Relaxed structures from a DFT study of an O vacancy near the interface of Al2O3 on 4H-SiC(0001)

They can include metastable forms and reference structures, such as a clean host or a free molecule. Learned potentials proposed many of the starting structures, and made any amorphous part.

A periodic cell (Al50C75H4O80Si75, charge +1, net moment 1 μB), relaxed in r2SCAN:
284
Lattice="11.0974 0 0 -0.4268 11.0892 0 0.2194 0.2714 24.2736" pbc="T T T"
C 8.183 0.784 0.105
C 10.326 3.065 0.227
C 7.314 3.733 0.218
C 4.279 4.421 0.166
C 6.488 6.643 0.22
C 0.439 8.186 0.204
C 8.683 8.899 0.246
C 5.59 9.616 0.172
C 0.059 0.081 0.274
C 5.176 1.503 0.305
C 3.43 7.494 0.253
C 2.585 10.461 0.27
C 2.209 2.32 0.363
C 1.291 5.221 0.376
C 9.46 5.964 0.426
Si 6.488 0.254 0.793
Si 8.606 2.506 0.79
Si 5.606 3.256 0.839
Si 4.74 6.173 0.755
Si 6.895 8.387 0.784
Si 9.003 10.671 0.842
Si 0.459 1.826 0.883
Si 7.731 5.436 0.904
Si 1.707 6.999 0.863
Si 3.925 9.191 0.883
Si 0.871 9.883 0.871
Si 3.491 1.059 0.968
Si 2.637 4.038 0.994
Si 9.914 7.684 0.987
Si 10.705 4.727 1.056
C 6.472 0.287 2.717
C 8.601 2.51 2.725
C 5.603 3.258 2.747
C 4.736 6.216 2.699
C 6.91 8.429 2.708
C 9.025 10.657 2.746
C 3.473 1.048 2.816
C 0.493 1.793 2.777
C 2.619 4.014 2.842
C 7.734 5.462 2.79
C 1.753 6.958 2.771
C 9.882 7.697 2.841
C 3.891 9.193 2.762
C 0.913 9.916 2.766
C 10.718 4.732 2.885
Si 1.758 0.548 3.412
Si 9.87 1.292 3.391
Si 6.894 2.018 3.363
Si 3.914 2.779 3.429
Si 8.997 4.224 3.433
Si 6.019 4.987 3.384
Si 3.049 5.75 3.41
Si 8.162 7.195 3.407
Si 5.188 7.939 3.351
Si 2.188 8.684 3.404
Si 10.301 9.432 3.414
Si 7.319 10.153 3.372
Si 4.346 10.901 3.403
Si 0.912 3.502 3.459
Si 0.062 6.47 3.461
C 1.764 0.55 5.305
C 9.874 1.294 5.296
C 6.887 2.023 5.277
C 3.905 2.772 5.315
C 0.915 3.505 5.335
C 9.01 4.237 5.322
C 6.023 4.992 5.286
C 3.048 5.739 5.307
C 0.06 6.468 5.339
C 8.163 7.206 5.303
C 5.182 7.945 5.269
C 2.193 8.684 5.302
C 10.304 9.434 5.306
C 7.316 10.157 5.279
C 4.332 10.901 5.296
Si 6.466 0.299 5.914
Si 3.475 1.043 5.923
Si 0.484 1.779 5.937
Si 8.585 2.514 5.93
Si 5.617 3.265 5.917
Si 2.625 4.008 5.935
Si 10.723 4.736 5.947
Si 7.732 5.481 5.924
Si 4.756 6.227 5.921
Si 1.768 6.963 5.944
Si 9.871 7.708 5.933
Si 6.885 8.438 5.921
Si 3.904 9.176 5.92
Si 0.915 9.915 5.931
Si 9.018 10.659 5.92
C 6.457 0.296 7.809
C 3.474 1.048 7.812
C 0.489 1.78 7.825
C 8.582 2.514 7.827
C 5.621 3.272 7.808
C 2.625 4.008 7.822
C 10.725 4.738 7.833
C 7.744 5.488 7.81
C 4.758 6.229 7.816
C 1.766 6.959 7.833
C 9.874 7.714 7.819
C 6.883 8.44 7.819
C 3.897 9.18 7.822
C 0.917 9.911 7.822
C 9.018 10.66 7.812
Si 5.187 1.543 8.426
Si 2.202 2.282 8.445
Si 10.292 3.005 8.447
Si 4.337 4.501 8.437
Si 9.448 5.992 8.446
Si 10.732 11.139 8.44
Si 8.153 0.783 8.452
Si 7.323 3.777 8.453
Si 1.339 5.232 8.457
Si 6.469 6.711 8.459
Si 3.474 7.454 8.455
Si 0.484 8.189 8.462
Si 8.588 8.94 8.456
Si 5.604 9.663 8.465
Si 2.617 10.419 8.456
C 5.188 1.557 10.303
C 10.277 2.993 10.34
C 4.337 4.497 10.335
C 9.465 6.01 10.319
C 10.736 11.135 10.329
C 8.134 0.769 10.366
C 2.208 2.294 10.359
C 7.332 3.797 10.374
C 1.338 5.221 10.364
C 6.478 6.705 10.353
C 3.463 7.448 10.358
C 0.492 8.186 10.373
C 8.586 8.952 10.354
C 5.588 9.654 10.38
C 2.613 10.436 10.374
Si 0.49 1.777 10.917
Si 8.555 2.499 10.905
Si 5.629 3.276 10.914
Si 2.631 4.018 10.942
Si 10.704 4.741 10.942
Si 9.03 10.667 10.947
Si 6.405 0.293 10.991
Si 3.496 1.082 10.963
Si 7.798 5.537 11.026
Si 4.771 6.224 10.952
Si 1.758 6.934 10.97
Si 9.868 7.725 10.976
Si 6.88 8.423 11.011
Si 3.876 9.168 10.955
Si 0.906 9.913 10.977
H 0.537 1.708 12.393
H 4.733 6.196 12.445
O 10.613 4.72 12.527
O 6.162 0.33 12.622
O 3.636 1.183 12.645
O 8.39 2.398 12.566
O 5.611 3.224 12.593
O 2.773 4.045 12.628
O 1.833 6.914 12.642
O 9.756 7.894 12.639
O 6.916 8.273 12.612
O 3.713 9.256 12.622
O 9.216 10.779 12.624
O 8.034 5.67 12.672
O 0.85 9.771 12.652
Al 4.026 2.958 13.538
Al 4.22 10.856 13.477
Al 9.335 4.217 13.63
Al 8.095 7.389 13.574
Al 2.101 8.548 13.638
Al 10.085 9.416 13.707
Al 9.456 1.147 13.758
Al 6.869 2.41 13.767
Al 2.527 5.455 13.926
O 10.291 2.685 14.071
O 7.891 1.067 14.632
O 5.116 2.003 14.646
O 7.73 3.798 14.578
O 8.68 8.852 14.631
O 2.714 10.142 14.615
O 3.916 4.434 14.727
O 2.863 7.139 14.735
O 1.889 1.594 14.819
O 1.243 4.557 14.949
O 0.441 9.027 14.851
Al 1.038 10.956 14.917
O 10.148 11.243 14.898
Al 0.661 2.815 15.019
O 9.735 5.321 15.011
O 5.101 10.5 15.133
O 7.543 6.809 15.24
Al 7.899 5.139 15.736
Al 6.627 11.174 15.774
Al 0.101 5.494 15.967
Al 3.809 9.633 16.081
Al 4.725 1.406 16.247
Al 8.096 8.344 16.232
Al 4.431 4.431 16.412
Al 2.826 7.187 16.496
O 10.821 2.382 16.568
O 0.939 6.916 16.563
Al 10.553 0.629 16.706
O 6.223 4.412 16.745
Al 0.355 8.609 16.663
O 7.291 9.944 16.817
O 0.581 10.816 16.765
O 6.379 1.379 16.906
O 4.502 8.044 16.866
O 2.273 8.918 16.871
O 3.421 11.161 17.017
O 4.069 2.81 17.147
O 9.687 8.51 17.154
O 8.91 5.073 17.275
O 3.23 5.557 17.26
O 0.356 4.689 17.602
Al 6.788 2.97 17.703
Al 10.037 3.556 17.746
O 7.284 7.411 17.728
Al 1.917 10.469 17.867
O 8.464 2.735 18.098
O 9.576 0.245 18.157
Al 5.638 7.832 18.243
Al 1.872 5.152 18.411
Al 8.567 6.374 18.382
Al 3.351 2.114 18.62
O 0.561 9.01 18.632
Al 7.275 10.402 18.619
O 5.617 9.544 18.877
Al 9.899 8.857 19.011
O 2.342 3.518 19.174
O 10.577 2.652 19.255
Al 9.097 1.548 19.351
O 6.088 3.465 19.358
O 9.819 7.095 19.387
O 2.646 10.096 19.388
O 4.66 1.166 19.476
O 5.351 6.481 19.534
O 7.351 0.865 19.581
O 8.225 9.271 19.584
O 1.704 6.433 19.677
Al 4.334 10.452 19.68
O 8.085 5.436 19.786
Al 1.794 8.412 19.84
Al 6.412 5.103 19.975
Al 0.965 2.837 20.105
Al 5.968 2.018 20.445
O 3.433 8.191 20.529
Al 9.418 6.219 20.939
O 10.226 9.673 20.899
O 1.519 1.33 20.953
O 9.626 1.111 21.129
Al 4.415 6.925 21.085
O 0.686 4.171 21.194
Al 1.507 5.801 21.432
Al 8.528 9.176 21.397
O 4.526 10.335 21.449
O 1.382 9.028 21.525
Al 10.732 11.324 21.469
O 4.42 2.551 21.589
O 3.419 5.481 21.594
O 11.011 6.819 21.717
O 8.288 7.378 21.686
O 7.229 2.345 21.793
O 6.428 5.14 21.808
O 5.743 7.892 21.858
O 9.254 4.667 22.023
Al 3.035 9.349 22.039
O 7.292 10.355 21.951
Al 2.979 1.443 22.095
Al 8.287 0.939 22.355
Al 7.653 3.952 22.533
Al 0.008 8.473 22.542
Al 5.777 9.609 22.484
Al 3.943 4.06 22.605
Al 6.889 6.786 22.569
Al 10.855 4.19 22.747
O 2.733 10.961 23.012
O 0.384 0.397 23.118
O 3.515 8.014 23.085
O 9.388 9.135 23.096
O 2.587 2.813 23.154
O 1.229 5.259 23.22
H 5.369 1.77 23.485
H 9.729 6.28 23.611

A periodic cell (Al50C75H4O80Si75, charge +1, net moment 1 μB), relaxed in r2SCAN:
284
Lattice="11.0974 0 0 -0.4268 11.0892 0 0.2194 0.2714 24.2736" pbc="T T T"
C 8.174 0.787 0.101
C 10.324 3.085 0.233
C 7.308 3.74 0.221
C 4.274 4.45 0.169
C 6.476 6.661 0.194
C 0.443 8.224 0.17
C 5.58 9.624 0.179
C 0.044 0.109 0.303
C 5.167 1.522 0.307
C 3.439 7.526 0.296
C 8.663 8.907 0.268
C 2.568 10.499 0.321
C 2.203 2.354 0.368
C 1.285 5.251 0.376
C 9.456 5.983 0.418
Si 6.48 0.266 0.792
Si 8.603 2.516 0.79
Si 5.599 3.276 0.842
Si 4.741 6.193 0.766
Si 6.884 8.398 0.794
Si 0.454 1.853 0.898
Si 7.725 5.453 0.889
Si 1.703 7.027 0.86
Si 3.931 9.216 0.923
Si 0.851 9.911 0.891
Si 8.989 10.682 0.857
Si 3.486 1.101 0.985
Si 2.632 4.069 0.999
Si 9.911 7.705 0.977
Si 10.7 4.749 1.056
C 6.466 0.306 2.72
C 8.598 2.525 2.725
C 4.735 6.237 2.707
C 6.901 8.443 2.717
C 3.469 1.076 2.829
C 0.489 1.816 2.789
C 5.597 3.279 2.75
C 2.614 4.04 2.847
C 7.729 5.481 2.781
C 1.75 6.984 2.771
C 9.885 7.715 2.836
C 3.887 9.224 2.789
C 0.906 9.936 2.779
C 9.018 10.674 2.757
C 10.716 4.753 2.886
Si 1.753 0.572 3.423
Si 9.866 1.31 3.399
Si 6.89 2.037 3.364
Si 3.91 2.806 3.439
Si 8.993 4.243 3.43
Si 6.017 5.007 3.387
Si 3.046 5.773 3.415
Si 8.161 7.212 3.405
Si 5.185 7.958 3.365
Si 2.183 8.705 3.416
Si 10.293 9.449 3.422
Si 7.311 10.17 3.378
Si 4.344 10.93 3.418
Si 0.909 3.525 3.465
Si 0.06 6.49 3.462
C 1.762 0.568 5.313
C 9.871 1.312 5.302
C 6.884 2.042 5.279
C 3.903 2.793 5.322
C 0.913 3.524 5.341
C 9.007 4.255 5.321
C 6.022 5.01 5.29
C 3.045 5.759 5.312
C 0.059 6.486 5.342
C 8.163 7.222 5.304
C 5.179 7.963 5.279
C 2.189 8.703 5.311
C 10.3 9.45 5.312
C 7.311 10.174 5.284
C 4.33 10.923 5.307
Si 6.464 0.318 5.921
Si 3.472 1.063 5.932
Si 0.482 1.797 5.942
Si 8.582 2.532 5.933
Si 5.616 3.284 5.922
Si 2.623 4.028 5.942
Si 10.721 4.755 5.949
Si 7.731 5.498 5.927
Si 4.754 6.244 5.927
Si 9.87 7.724 5.938
Si 6.883 8.454 5.926
Si 3.901 9.195 5.928
Si 0.911 9.932 5.939
Si 9.014 10.675 5.926
Si 1.766 6.981 5.951
C 6.457 0.313 7.814
C 3.473 1.064 7.819
C 0.488 1.796 7.83
C 8.581 2.53 7.829
C 5.62 3.287 7.813
C 2.624 4.024 7.829
C 10.724 4.754 7.835
C 7.744 5.504 7.813
C 4.757 6.244 7.821
C 1.765 6.974 7.84
C 9.873 7.729 7.823
C 6.882 8.455 7.823
C 3.896 9.196 7.829
C 0.916 9.927 7.828
C 9.017 10.675 7.816
Si 5.187 1.558 8.431
Si 10.292 3.02 8.449
Si 4.337 4.516 8.443
Si 9.447 6.006 8.45
Si 10.731 11.155 8.444
Si 8.154 0.798 8.454
Si 2.201 2.298 8.451
Si 7.322 3.792 8.458
Si 1.338 5.247 8.463
Si 6.468 6.726 8.462
Si 3.474 7.469 8.461
Si 0.483 8.205 8.469
Si 8.588 8.954 8.46
Si 5.604 9.679 8.47
Si 2.616 10.435 8.462
C 5.189 1.57 10.306
C 10.278 3.006 10.339
C 4.338 4.51 10.341
C 9.465 6.022 10.323
C 10.737 11.147 10.333
C 8.136 0.781 10.365
C 2.209 2.307 10.365
C 7.333 3.808 10.379
C 1.339 5.234 10.37
C 6.478 6.717 10.355
C 3.464 7.462 10.363
C 0.493 8.201 10.379
C 8.587 8.963 10.356
C 5.59 9.669 10.385
C 2.613 10.448 10.377
Si 0.49 1.79 10.919
Si 8.559 2.509 10.904
Si 5.629 3.287 10.921
Si 2.633 4.031 10.948
Si 10.704 4.752 10.945
Si 9.031 10.676 10.948
Si 6.409 0.309 10.992
Si 3.497 1.093 10.966
Si 7.798 5.548 11.03
Si 4.772 6.237 10.957
Si 1.758 6.947 10.975
Si 9.869 7.737 10.979
Si 6.88 8.435 11.014
Si 3.878 9.182 10.959
Si 0.907 9.928 10.985
H 0.535 1.722 12.394
O 10.609 4.718 12.529
H 4.736 6.209 12.45
O 6.175 0.359 12.626
O 3.638 1.186 12.647
O 8.402 2.398 12.564
O 5.612 3.224 12.599
O 2.781 4.051 12.634
O 1.833 6.926 12.646
O 9.758 7.899 12.641
O 6.915 8.282 12.614
O 3.722 9.269 12.624
O 9.215 10.777 12.623
O 8.028 5.681 12.674
O 0.857 9.792 12.662
Al 4.029 2.95 13.545
Al 4.233 10.865 13.484
Al 9.343 4.2 13.635
Al 8.09 7.388 13.574
Al 2.108 8.544 13.645
Al 10.081 9.414 13.718
Al 9.466 1.141 13.754
Al 6.872 2.384 13.756
Al 2.539 5.448 13.939
O 10.303 2.675 14.075
O 7.904 1.053 14.629
O 5.114 1.981 14.647
O 7.734 3.78 14.566
O 8.672 8.843 14.63
O 2.726 10.133 14.625
O 3.919 4.413 14.743
O 2.879 7.131 14.735
O 1.898 1.582 14.818
O 0.457 9.012 14.847
O 1.251 4.549 14.948
Al 1.047 10.943 14.9
O 10.162 11.225 14.886
Al 0.674 2.807 15.022
O 9.74 5.309 15.012
O 5.121 10.483 15.123
O 7.539 6.795 15.241
Al 7.894 5.12 15.723
Al 6.648 11.148 15.77
Al 0.109 5.49 15.964
Al 3.833 9.614 16.075
Al 8.086 8.318 16.231
Al 4.743 1.391 16.256
Al 4.442 4.409 16.428
Al 2.853 7.178 16.499
O 10.841 2.371 16.568
O 0.967 6.902 16.552
Al 10.564 0.619 16.693
O 6.236 4.389 16.733
Al 0.385 8.595 16.659
O 4.53 8.035 16.827
O 7.318 9.925 16.815
O 0.589 10.797 16.761
O 6.4 1.353 16.895
O 2.297 8.914 16.903
O 3.456 11.137 17.023
O 9.698 8.466 17.11
O 4.103 2.785 17.181
O 8.893 5.04 17.261
O 3.244 5.542 17.263
O 0.356 4.681 17.6
Al 6.806 2.94 17.674
Al 10.041 3.543 17.739
O 7.278 7.415 17.755
Al 1.941 10.515 17.853
O 9.578 0.252 18.124
O 8.476 2.715 18.082
Al 5.592 7.815 18.266
Al 1.882 5.13 18.406
Al 8.503 6.301 18.385
O 0.545 8.915 18.616
Al 7.317 10.381 18.622
Al 3.406 2.082 18.675
Al 9.906 8.723 18.921
O 5.687 9.541 18.89
O 2.355 3.5 19.176
Al 9.108 1.53 19.334
O 10.572 2.65 19.265
O 6.089 3.372 19.33
O 9.778 7.014 19.365
O 4.664 1.044 19.541
O 5.421 6.332 19.45
O 2.502 10.181 19.452
O 7.387 0.844 19.575
O 8.365 9.323 19.616
O 1.7 6.408 19.669
Al 1.889 8.371 19.72
Al 4.253 10.226 19.706
O 8.09 5.335 19.793
O 3.679 8.148 19.832
Al 6.424 4.983 19.982
Al 0.962 2.857 20.103
Al 6.006 1.919 20.398
Al 4.4 6.928 20.833
Al 9.376 6.17 20.936
O 1.491 1.364 20.981
O 9.597 1.046 21.121
O 10.376 9.626 21.089
O 0.687 4.189 21.198
Al 1.468 5.849 21.422
Al 8.559 9.159 21.432
Al 11.148 0.267 21.51
O 1.606 8.679 21.494
O 4.409 10.18 21.484
O 4.378 2.619 21.559
O 3.404 5.589 21.575
O 10.941 6.788 21.71
O 8.242 7.352 21.655
O 7.201 2.287 21.797
O 6.414 5.064 21.808
O 5.673 7.808 21.765
O 7.23 10.284 21.944
O 9.238 4.627 22.034
Al 2.959 1.549 22.08
Al 8.247 0.875 22.349
Al 2.935 9.492 22.278
Al 7.644 3.898 22.54
Al 6.831 6.74 22.527
Al 0.014 8.464 22.466
Al 5.708 9.495 22.494
Al 3.944 4.144 22.584
Al 10.855 4.207 22.751
O 2.647 11.084 23.044
O 9.34 9.105 23.131
O 0.352 0.443 23.153
O 2.574 2.887 23.168
O 1.222 5.301 23.218
O 3.627 8.177 23.155
H 5.351 1.797 23.486
H 9.729 6.299 23.604

A periodic cell (Al50C75H4O80Si75), relaxed in r2SCAN:
284
Lattice="11.0974 0 0 -0.4268 11.0892 0 0.2194 0.2714 24.2736" pbc="T T T"
C 8.173 0.783 0.108
C 10.319 3.067 0.223
C 7.304 3.734 0.22
C 4.269 4.426 0.168
C 6.477 6.646 0.218
C 3.42 7.502 0.244
C 0.423 8.199 0.184
C 5.579 9.619 0.171
C 0.042 0.084 0.298
C 5.166 1.506 0.307
C 8.657 8.896 0.271
C 2.572 10.468 0.269
C 2.201 2.326 0.366
C 1.28 5.227 0.366
C 9.45 5.968 0.423
Si 4.729 6.178 0.749
Si 6.479 0.255 0.791
Si 8.599 2.506 0.786
Si 5.596 3.26 0.837
Si 1.691 7.009 0.844
Si 6.878 8.389 0.793
Si 0.45 1.83 0.886
Si 7.722 5.439 0.898
Si 3.913 9.197 0.879
Si 0.859 9.885 0.87
Si 8.986 10.669 0.854
Si 3.48 1.063 0.968
Si 2.627 4.045 0.991
Si 10.696 4.73 1.046
Si 9.905 7.689 0.98
C 6.463 0.288 2.719
C 8.594 2.51 2.725
C 5.594 3.26 2.747
C 4.727 6.218 2.697
C 6.896 8.429 2.716
C 3.465 1.05 2.817
C 0.485 1.795 2.781
C 2.61 4.017 2.841
C 7.726 5.463 2.788
C 1.744 6.961 2.762
C 9.876 7.697 2.839
C 3.881 9.194 2.762
C 0.905 9.916 2.768
C 9.014 10.658 2.757
C 10.711 4.733 2.88
Si 1.75 0.549 3.412
Si 9.862 1.293 3.394
Si 6.886 2.019 3.361
Si 3.905 2.781 3.428
Si 8.99 4.225 3.429
Si 6.01 4.988 3.381
Si 3.039 5.753 3.405
Si 8.154 7.196 3.405
Si 5.177 7.94 3.353
Si 2.179 8.684 3.401
Si 10.292 9.431 3.414
Si 7.308 10.153 3.376
Si 4.338 10.902 3.402
Si 0.904 3.504 3.457
Si 0.055 6.471 3.455
C 1.758 0.549 5.305
C 9.868 1.293 5.298
C 6.88 2.022 5.276
C 3.899 2.771 5.314
C 0.909 3.504 5.335
C 9.004 4.236 5.32
C 6.016 4.991 5.285
C 3.041 5.738 5.304
C 0.055 6.466 5.336
C 8.156 7.204 5.302
C 5.174 7.944 5.27
C 2.186 8.682 5.3
C 10.297 9.433 5.306
C 7.308 10.155 5.282
C 4.325 10.9 5.296
Si 6.459 0.298 5.915
Si 3.469 1.042 5.924
Si 0.479 1.778 5.937
Si 8.578 2.513 5.93
Si 5.611 3.264 5.916
Si 2.619 4.008 5.934
Si 10.717 4.735 5.945
Si 7.726 5.479 5.922
Si 4.749 6.225 5.92
Si 1.762 6.961 5.942
Si 9.865 7.706 5.931
Si 6.878 8.436 5.921
Si 3.896 9.174 5.92
Si 0.909 9.913 5.931
Si 9.011 10.657 5.922
C 6.453 0.293 7.809
C 3.47 1.044 7.811
C 0.486 1.777 7.824
C 8.577 2.511 7.826
C 5.616 3.268 7.807
C 2.621 4.005 7.821
C 10.721 4.734 7.831
C 7.739 5.485 7.808
C 4.753 6.225 7.813
C 1.761 6.954 7.83
C 9.868 7.71 7.815
C 6.878 8.436 7.818
C 3.891 9.176 7.822
C 0.913 9.908 7.82
C 9.013 10.657 7.812
Si 5.183 1.539 8.428
Si 2.199 2.278 8.448
Si 10.288 3 8.446
Si 4.333 4.497 8.438
Si 9.444 5.988 8.445
Si 10.728 11.135 8.441
Si 8.149 0.778 8.455
Si 7.319 3.774 8.454
Si 1.335 5.228 8.458
Si 6.464 6.707 8.457
Si 3.469 7.449 8.455
Si 0.479 8.184 8.46
Si 8.585 8.937 8.457
Si 5.599 9.659 8.465
Si 2.613 10.416 8.459
C 5.186 1.551 10.302
C 10.275 2.986 10.334
C 4.335 4.491 10.335
C 9.462 6.005 10.316
C 6.474 6.7 10.347
C 10.735 11.129 10.327
C 8.132 0.762 10.367
C 2.208 2.288 10.359
C 7.331 3.791 10.372
C 1.335 5.214 10.363
C 3.458 7.442 10.354
C 0.488 8.18 10.363
C 8.585 8.947 10.353
C 5.586 9.648 10.376
C 2.61 10.43 10.374
Si 0.49 1.771 10.917
Si 8.555 2.492 10.908
Si 5.628 3.269 10.916
Si 2.63 4.012 10.946
Si 10.7 4.733 10.939
Si 6.402 0.286 10.993
Si 3.496 1.075 10.973
Si 7.794 5.533 11.027
Si 4.768 6.22 10.951
Si 1.751 6.931 10.973
Si 9.868 7.719 10.977
Si 6.877 8.418 11.008
Si 3.873 9.161 10.958
Si 0.902 9.902 10.979
Si 9.031 10.661 10.954
H 0.541 1.706 12.39
H 4.735 6.193 12.442
O 10.604 4.699 12.521
O 6.159 0.321 12.619
O 3.641 1.177 12.65
O 8.398 2.392 12.565
O 5.616 3.212 12.59
O 2.779 4.032 12.629
O 1.812 6.912 12.636
O 9.762 7.883 12.637
O 6.915 8.268 12.606
O 3.72 9.238 12.615
O 0.84 9.75 12.644
O 9.227 10.769 12.626
O 8.022 5.673 12.666
Al 4.038 2.939 13.544
Al 4.228 10.818 13.502
Al 9.348 4.179 13.639
Al 8.098 7.387 13.573
Al 2.091 8.53 13.666
Al 10.113 9.4 13.728
Al 9.469 1.115 13.778
Al 6.877 2.385 13.769
Al 2.532 5.425 13.943
O 10.308 2.653 14.069
O 7.894 1.038 14.622
O 5.139 1.991 14.646
O 7.74 3.778 14.569
O 8.681 8.847 14.616
O 2.727 10.133 14.6
O 3.931 4.412 14.729
O 2.879 7.092 14.711
O 1.892 1.569 14.843
O 0.473 9.021 14.863
O 10.158 11.211 14.916
Al 0.666 2.791 15.04
O 1.244 4.533 14.95
O 9.746 5.294 15.002
Al 1.068 10.922 14.962
O 5.125 10.434 15.114
O 7.563 6.797 15.236
Al 7.91 5.123 15.727
Al 6.624 11.138 15.766
Al 0.105 5.491 15.972
Al 3.792 9.624 16.121
Al 8.124 8.331 16.228
Al 4.761 1.458 16.272
Al 4.466 4.465 16.414
Al 2.853 7.184 16.476
O 10.809 2.355 16.567
O 0.95 6.894 16.571
Al 10.562 0.596 16.72
O 6.267 4.436 16.735
O 4.559 8.025 16.846
Al 0.469 8.649 16.755
O 2.317 8.854 16.839
O 7.309 9.925 16.819
O 0.609 10.784 16.809
O 6.422 1.38 16.894
O 3.472 11.186 16.95
O 9.71 8.504 17.117
O 4.157 2.867 17.181
O 3.255 5.567 17.248
O 8.927 5.046 17.258
O 0.371 4.667 17.599
Al 6.795 2.976 17.706
Al 10.053 3.539 17.748
O 7.305 7.396 17.738
Al 1.946 11.11 17.975
O 9.55 0.259 18.149
O 8.467 2.751 18.123
Al 5.656 7.841 18.234
Al 1.877 5.205 18.399
Al 8.528 6.296 18.385
Al 3.335 2.208 18.645
Al 7.312 10.409 18.619
O 0.498 8.896 18.665
Al 9.878 8.738 18.942
O 5.648 9.547 18.889
O 2.385 3.638 19.225
O 10.592 2.647 19.257
O 2.623 10.118 19.273
Al 9.105 1.557 19.356
O 6.078 3.455 19.357
O 9.784 7.012 19.371
O 4.685 1.159 19.483
O 5.352 6.48 19.532
O 7.375 0.866 19.593
O 8.282 9.281 19.593
O 1.732 6.469 19.675
Al 4.311 10.429 19.661
O 8.054 5.381 19.799
Al 1.829 8.481 19.756
Al 6.377 5.085 19.99
Al 1.005 2.844 20.069
Al 5.981 1.993 20.429
O 3.484 8.265 20.47
Al 9.401 6.195 20.942
O 1.503 1.359 21.009
O 10.247 9.667 21.035
O 9.622 1.118 21.138
Al 4.399 6.956 21.051
O 0.677 4.179 21.178
Al 1.483 5.827 21.402
Al 8.531 9.174 21.412
O 4.516 10.363 21.45
Al 11.155 0.262 21.495
O 1.417 9.005 21.49
O 4.411 2.576 21.59
O 3.414 5.523 21.604
O 10.985 6.824 21.71
O 8.269 7.366 21.669
O 7.217 2.338 21.802
O 6.408 5.133 21.823
O 5.732 7.899 21.855
O 7.284 10.353 21.947
O 9.244 4.655 22.032
Al 3.037 9.368 22.026
Al 2.986 1.463 22.093
Al 8.28 0.935 22.35
Al 7.64 3.946 22.532
Al -0.012 8.52 22.479
Al 5.763 9.615 22.474
Al 3.932 4.086 22.595
Al 6.872 6.787 22.562
Al 10.859 4.181 22.73
O 2.719 10.974 23.016
O 0.351 0.391 23.148
O 3.519 8.044 23.08
O 9.332 9.106 23.135
O 2.586 2.825 23.164
O 1.219 5.263 23.211
H 5.358 1.776 23.486
H 9.727 6.287 23.61
